Relaxed crystal structures

Cu2In2TeS3 (C2), relaxed in r2SCAN:
{"group": "C2", "cell": {"a": 12.77, "b": 5.71, "c": 5.677, "beta": 116.23}, "sites": [["Cu", "4c", 0.1381, 0, 0.415], ["In", "4c", 0.1297, 0.4597, 0.8648], ["Te", "2a", 0, 0.7699, 0], ["S", "2b", 0, 0.1973, 0.5], ["S", "4c", 0.2498, 0.7282, 0.7255]]}

AgAuTeS3 (P21/m), relaxed in r2SCAN:
{"group": "P2_1/m", "cell": {"a": 4.462, "b": 7.578, "c": 8.284, "beta": 91.49}, "sites": [["Ag", "2e", 0.4894, 0.25, 0.6584], ["Au", "2a", 0, 0, 0], ["Te", "2e", 0.4442, 0.25, 0.33], ["S", "2e", 0.2967, 0.25, 0.9409], ["S", "4f", 0.0985, 0.0069, 0.285]]}

AgAuTeS3 (P21/c), relaxed in r2SCAN:
{"group": "P2_1/c", "cell": {"a": 4.184, "b": 7.288, "c": 20.264, "beta": 91.5}, "sites": [["Ag", "4e", 0.1507, -0.0685, 0.2839], ["Au", "4e", -0.001, 0.2827, -0.0106], ["Te", "4e", 0.6477, 0.0054, 0.1191], ["S", "4e", 1.0109, 0.2645, 0.1025], ["S", "4e", 1.006, 0.7442, 0.1241], ["S", "4e", 0.6449, 0.0765, 0.2328]]}

AgAuTeS3 (P21/m), relaxed in r2SCANh:
{"group": "P2_1/m", "cell": {"a": 4.51, "b": 7.564, "c": 8.275, "beta": 91.58}, "sites": [["Ag", "2e", 0.4922, 0.25, 0.6583], ["Au", "2a", 0, 0, 0], ["Te", "2e", 0.4397, 0.25, 0.3287], ["S", "2e", 0.2903, 0.25, 0.9399], ["S", "4f", 0.1007, 0.0078, 0.2836]]}

AgAuTeS3 (P21/c), relaxed in r2SCANh:
{"group": "P2_1/c", "cell": {"a": 4.257, "b": 7.308, "c": 20.278, "beta": 91.6}, "sites": [["Ag", "4e", 0.1567, 0.9271, 0.28], ["Au", "4e", 0.9996, 0.2776, 0.9903], ["Te", "4e", 0.6583, 0.0101, 0.1195], ["S", "4e", 0.0064, 0.2669, 0.1034], ["S", "4e", 0.0014, 0.7502, 0.1227], ["S", "4e", 0.6524, 0.0733, 0.2334]]}

Cu2HgGeTe3S (Cm), relaxed in r2SCAN:
{"group": "Cm", "cell": {"a": 8.494, "b": 8.536, "c": 7.128, "beta": 125.6}, "sites": [["Cu", "4b", 0, 0.2238, 0], ["Hg", "2a", 0.4866, 0, 0.4705], ["Ge", "2a", 0.0072, 0, 0.462], ["Te", "2a", 0.6243, 0, 0.1899], ["Te", "4b", 0.1321, 0.2344, 0.7543], ["S", "2a", 0.0974, 0, 0.2137]]}

Ag2HgGeTe2S2 (C2), relaxed in r2SCAN:
{"group": "C2", "cell": {"a": 13.399, "b": 5.973, "c": 5.961, "beta": 114.73}, "sites": [["Ag", "4c", 0.2475, 0, 0.317], ["Hg", "2a", 0, 0.4415, 0], ["Ge", "2b", 0, 0.9315, 0.5], ["Te", "4c", 0.1368, 0.1914, 0.8465], ["S", "4c", 0.1073, 0.7374, 0.3641]]}
